Relaxed point defects in Rb2NaTaSe4 (Fddd)

Each is one defect in a periodic cell, named by the atoms that it adds and removes. Nearby atoms may have rearranged, and its site needn't be the most stable one. Unless it was free, the lattice is the bulk crystal's, which may come from another functional.

Hf in place of one Ta atom (HfNa6Rb12Se24Ta5, charge +1), relaxed in r2SCAN+rVV10:
48
Lattice="-9.7822 6.8189 0 -9.7822 -6.8189 0 0 6.8189 12.4404" pbc="T T T"
Rb -13.436 -1.708 1.02
Rb -7.593 -1.945 1.245
Se -4.026 1.027 1.242
Rb -11.491 5.242 1.152
Se -10.515 -3.814 1.718
Se -8.482 3.691 1.888
Se -16.328 0.136 1.994
Se -14.265 3.51 2.004
Se -10.808 0.219 2.072
Na -5.841 2.37 2.841
Ta -2.519 1.902 2.878
Hf -8.979 1.48 3.065
Na -8.975 7.877 3.112
Ta -15.427 1.894 3.358
Na -12.109 2.376 3.379
Se -7.172 0.196 4.072
Se -3.695 3.501 4.241
Se -11.404 6.952 4.228
Se -9.456 3.681 4.262
Se -17.212 2.979 4.536
Rb -10.349 -1.923 4.947
Se -13.905 1.003 4.97
Rb -6.477 5.245 5.085
Rb -14.315 5.135 5.199
Rb -8.977 8.324 7.463
Rb -5.67 1.533 7.556
Se -9.304 3.73 7.613
Rb -12.048 1.439 7.769
Se -2.71 3.518 7.916
Se -12.078 6.481 7.947
Se -5.448 6.377 8.032
Se -8.718 -0.385 8.099
Se -15.887 3.543 8.073
Ta -10.595 5.054 9.175
Na -7.352 4.809 9.284
Na -13.845 4.867 9.334
Ta -4.061 4.919 9.333
Na -0.775 4.805 9.397
Ta -17.094 5.054 9.492
Se -11.803 3.541 10.593
Se -9.195 6.437 10.572
Se -2.679 6.385 10.632
Se -15.617 6.483 10.722
Se -5.409 3.516 10.751
Rb -5.866 8.252 10.885
Rb -12.24 8.335 11.132
Se -8.596 10.538 11.053
Rb -8.955 1.484 11.222

Hf in place of one Ta atom (HfNa6Rb12Se24Ta5, atomic moments summing to 0.6 μB), loosely relaxed in r2SCAN+rVV10:
48
Lattice="-9.7822 6.8189 0 -9.7822 -6.8189 0 0 6.8189 12.4404" pbc="T T T"
Se -6.661 -3.736 1.046
Rb -9.463 -1.902 1.113
Rb -15.057 -1.506 1.211
Rb -11.43 5.761 1.299
Na -13.768 2.391 1.554
Se -9.33 3.04 1.55
Se -12.095 0.043 1.729
Se -5.065 0.029 1.873
Se -2.042 2.477 2.088
Se -8.322 6.701 2.58
Na -7.319 1.488 2.815
Hf -10.778 1.689 3.034
Ta -16.965 1.923 3.088
Ta -3.877 1.559 3.295
Se -12.467 3.311 4.046
Se -5.308 3.33 4.076
Se -14.908 1.311 4.199
Se -18.303 3.315 4.504
Na -10.266 7.919 4.513
Se -9.338 0.621 4.758
Rb -11.929 -1.83 4.912
Rb -15.358 4.968 4.919
Rb -8.431 4.153 5.056
Se -12.864 7.198 5.236
Se -9.655 6.45 7.221
Rb -6.838 8.355 7.405
Rb -11.062 1.994 7.509
Rb -4.842 2.31 7.471
Se -7.088 -0.468 7.698
Se -14.043 3.686 8.008
Na -12.301 5.988 8.099
Se -11.283 10.17 8.137
Se -4.401 5.962 8.314
Se -7.788 3.318 8.656
Na -18.832 4.823 8.987
Ta -15.429 5.225 9.236
Ta -9.031 5.281 9.246
Ta -2.612 4.972 9.529
Se -10.907 -0.115 10.286
Se -14.126 6.923 10.308
Se -10.971 4.521 10.381
Na -5.973 4.586 10.656
Se -7.769 6.742 10.682
Se -16.756 4.03 10.849
Rb -7.83 0.89 11.189
Rb -10.845 8.223 11.178
Rb -4.201 8.505 11.15
Se -13.205 10.678 11.492

Hf in place of one Ta atom (HfNa6Rb12Se24Ta5, charge -1), relaxed in r2SCAN+rVV10:
48
Lattice="-9.7822 6.8189 0 -9.7822 -6.8189 0 0 6.8189 12.4404" pbc="T T T"
Rb -15.799 -1.9 1.225
Rb -9.308 -1.878 1.404
Se -11.859 0.289 1.379
Se -16.129 3.177 1.443
Rb -11.735 5.398 1.377
Se -5.17 0.288 1.66
Se -8.938 3.103 1.767
Se -12.237 -3.753 1.988
Se -8.952 7.2 2.098
Na -13.839 1.905 2.321
Hf -10.593 1.697 3.008
Ta -17.115 1.794 3.147
Na -7.316 1.293 3.249
Ta -4.02 1.73 3.2
Na -0.785 1.84 4.055
Se -15.504 0.394 4.219
Se -12.109 3.249 4.223
Se -5.526 3.201 4.365
Se -9.466 0.229 4.697
Rb -12.577 -1.363 4.8
Se -18.104 3.203 4.824
Rb -15.041 4.759 4.866
Rb -8.665 4.82 4.903
Se -12.715 7.193 4.85
Rb -10.978 2.035 7.36
Se -6.741 -0.328 7.468
Rb -4.473 2.082 7.51
Rb -6.982 8.209 7.59
Se -1.443 3.549 7.663
Se -10.09 6.381 7.79
Na -9.035 -1.659 8.065
Se -13.992 3.63 8.134
Se -4.167 6.293 8.192
Se -7.476 3.541 8.312
Ta -15.557 5.131 9.18
Ta -2.449 5.028 9.27
Ta -8.959 5.043 9.433
Na -12.259 5.532 9.409
Se -10.639 -0.254 10.169
Na -5.702 4.844 10.249
Se -7.442 10.654 10.28
Se -10.506 3.718 10.707
Se -14.476 6.58 10.766
Se -7.772 6.491 10.94
Se -13.138 10.526 11.062
Rb -7.839 1.338 11.193
Rb -3.727 8.645 11.189
Rb -10.22 8.789 11.187
